Relaxed structures: Pm-3m CoAl(110) on P-4m2 AlGaAs2(100) [zincblende (110)]

2 cells of CoAl(110) on 1 of AlGaAs2(100), with [1-10] along [010]; the film is strained by +0.7% and +0.3% in the plane and +0.0% along its normal. The learned potential PET-MAD placed the film on the substrate, for up to three pairs of terminations. DFT then relaxed up to 6 Å on each side of the interface, with the rest of the substrate held and the rest of the film rigid, and the same atoms of each slab alone.

The interface (18 Al, 12 As, 12 Co and 6 Ga atoms), relaxed in r2SCAN+rVV10:
48
Lattice="3.9959 0 0 0 5.6719 0 0 0 48" pbc="T T F"
As 1.995 4.082 6.871
Ga 3.993 5.254 7.563
Al 1.998 2.846 9.003
As 3.994 1.431 9.12
As 2.001 4.216 11.075
Ga 0.004 5.653 11.118
As 0 1.421 13.097
Al 1.998 2.836 13.097
Ga 0 0 15.095
As 1.998 4.251 15.095
As 0 1.421 17.093
Al 1.998 2.836 17.093
Ga 0 0 19.091
As 1.998 4.251 19.091
As 0 1.421 21.088
Al 1.998 2.836 21.088
Ga 0 0 23.087
As 1.998 4.251 23.087
As 3.994 1.424 25.082
Al 1.996 2.83 25.082
As 1.995 4.244 27.073
Ga 3.993 5.644 27.053
As 3.991 1.44 29.05
Al 1.992 3.148 29.25
Co 1.991 1.358 31.041
Al 3.989 5.508 31.067
Al 3.989 2.879 31.233
Co 1.991 4.171 31.288
Co 3.989 1.354 33.117
Al 1.991 5.635 33.128
Al 1.991 2.772 33.157
Co 3.989 4.221 33.205
Co 1.991 1.367 35.129
Al 3.989 2.786 35.138
Co 1.991 4.209 35.144
Al 3.989 5.626 35.145
Co 3.989 1.37 37.122
Al 1.99 2.788 37.131
Co 3.989 4.205 37.122
Al 1.99 5.623 37.131
Co 1.99 1.369 39.077
Al 3.988 2.787 39.118
Co 1.99 4.204 39.077
Al 3.988 5.623 39.118
Co 3.988 1.368 41.005
Co 3.988 4.204 41.005
Al 1.99 2.788 41.159
Al 1.99 5.624 41.159

The strained slab of Pm-3m CoAl(110) alone (12 Al and 12 Co atoms), relaxed in r2SCAN+rVV10:
24
Lattice="3.9959 0 0 0 5.6719 0 0 0 24" pbc="T T F"
Al 3.988 2.781 6.94
Al 3.988 5.617 6.94
Co 1.99 1.363 7.112
Co 1.99 4.199 7.112
Co 3.988 1.363 9.037
Al 1.99 2.781 9.008
Co 3.988 4.199 9.037
Al 1.99 5.617 9.008
Co 1.99 1.363 11.009
Al 3.988 2.781 10.999
Co 1.99 4.199 11.009
Al 3.988 5.617 10.999
Co 3.988 1.363 12.988
Al 1.989 2.781 12.996
Co 3.988 4.199 12.988
Al 1.989 5.617 12.996
Co 1.989 1.362 14.942
Co 1.989 4.198 14.942
Al 3.987 2.78 14.983
Al 3.987 5.616 14.983
Co 3.987 1.361 16.871
Co 3.987 4.197 16.871
Al 1.989 2.781 17.024
Al 1.989 5.617 17.024

The interface (18 Al, 12 As, 12 Co and 6 Ga atoms), relaxed in r2SCAN+rVV10:
48
Lattice="3.9959 0 0 0 5.6719 0 0 0 48" pbc="T T F"
As 3.987 1.241 6.875
Al 1.989 2.427 7.532
Ga 0 0.022 9.022
As 1.997 4.26 9.114
As 3.993 1.405 11.089
Al 1.996 2.828 11.114
Ga 0 0 13.1
As 1.998 4.251 13.1
As 0 1.421 15.098
Al 1.998 2.836 15.098
Ga 0 0 17.096
As 1.998 4.251 17.096
As 0 1.421 19.093
Al 1.998 2.836 19.093
Ga 0 0 21.091
As 1.998 4.251 21.091
As 0 1.421 23.089
Al 1.998 2.836 23.089
As 2.011 4.25 25.096
Ga 0.014 5.666 25.078
As 0.004 1.42 27.07
Al 1.997 2.824 27.086
Ga 0.221 5.669 29.021
As 2.169 4.09 29.173
Co 1.629 0.018 31.072
Al 3.685 1.505 31.162
Co 1.706 2.925 31.173
Al 3.706 4.24 31.271
Al 1.705 1.443 33.113
Co 3.698 0.036 33.156
Co 3.712 2.851 33.191
Al 1.709 4.286 33.152
Co 1.704 0.031 35.126
Co 1.708 2.86 35.134
Al 3.704 1.444 35.154
Al 3.704 4.283 35.152
Co 3.705 0.028 37.125
Al 1.706 1.446 37.134
Co 3.705 2.864 37.125
Al 1.706 4.282 37.134
Co 1.706 0.027 39.08
Al 3.704 1.445 39.121
Co 1.706 2.863 39.08
Al 3.704 4.281 39.121
Co 3.704 0.026 41.008
Co 3.704 2.862 41.008
Al 1.706 1.446 41.162
Al 1.706 4.282 41.162
